Relaxed structures from a DFT study of gaseous HfCl2(NMe2)2; name: dichlorobis(dimethylamido)hafnium

They can include metastable forms and fragments. An ion may have rearranged or come apart. Learned potentials proposed many of the starting structures.

The neutral form of HfCl2(NMe2)2 (4 C, 2 Cl, 12 H, 1 Hf and 2 N atoms, singlet), relaxed in ωB97X-D3(BJ):
21
pbc="F F F"
Hf -1.022 0.666 0.432
Cl -1.371 2.892 -0.334
Cl -2.78 -0.137 1.801
C 1.828 1.111 0.65
N 0.721 0.533 1.398
C 1.094 -0.001 2.693
H 2.615 0.362 0.441
H 2.288 1.96 1.187
H 1.478 1.498 -0.326
H 0.211 -0.417 3.202
H 1.525 0.783 3.343
H 1.844 -0.808 2.594
C -2.061 -0.489 -1.977
N -0.843 -0.505 -1.18
C 0.207 -1.334 -1.728
H -2.506 -1.498 -2.068
H -1.886 -0.086 -2.991
H -2.829 0.156 -1.506
H 1.096 -1.297 -1.081
H -0.112 -2.391 -1.807
H 0.503 -0.998 -2.74

The cation of HfCl2(NMe2)2 (4 C, 2 Cl, 12 H, 1 Hf and 2 N atoms, charge +1, doublet), relaxed in ωB97X-D3(BJ):
21
pbc="F F F"
Hf -1.433 -0.6 -0.388
Cl -3.205 -0.335 1.086
Cl -1.612 -2.037 -2.199
C -0.716 2.329 -0.056
N -0.562 1.114 -0.855
C 0.248 1.299 -2.058
H -1.341 2.138 0.83
H 0.269 2.695 0.28
H -1.198 3.124 -0.649
H 0.325 0.359 -2.626
H -0.204 2.06 -2.715
H 1.265 1.632 -1.789
C 1.341 -2.043 0.213
N 0.248 -1.297 0.793
C 0.383 -0.978 2.197
H 2.289 -1.499 0.368
H 1.432 -3.018 0.726
H 1.178 -2.217 -0.859
H -0.464 -0.375 2.55
H 1.33 -0.437 2.368
H 0.427 -1.915 2.782

The anion of HfCl2(NMe2)2 (4 C, 2 Cl, 12 H, 1 Hf and 2 N atoms, charge -1, doublet), relaxed in ωB97X-D3(BJ):
21
pbc="F F F"
Hf -0.53 0.112 0.439
Cl -1.348 2.437 0.197
Cl -1.059 -1.902 1.781
C 2.684 0.508 0.886
N 1.304 0.546 1.269
C 1.093 1.04 2.609
H 3.291 -0.152 1.546
H 3.161 1.515 0.914
H 2.779 0.125 -0.144
H 0.009 1.049 2.851
H 1.448 2.084 2.744
H 1.578 0.406 3.383
C -2.584 -0.683 -1.39
N -1.143 -0.596 -1.395
C -0.551 -1.008 -2.632
H -2.953 -1.72 -1.544
H -3.058 -0.031 -2.156
H -2.988 -0.352 -0.41
H 0.547 -0.919 -2.572
H -0.786 -2.068 -2.884
H -0.89 -0.391 -3.494
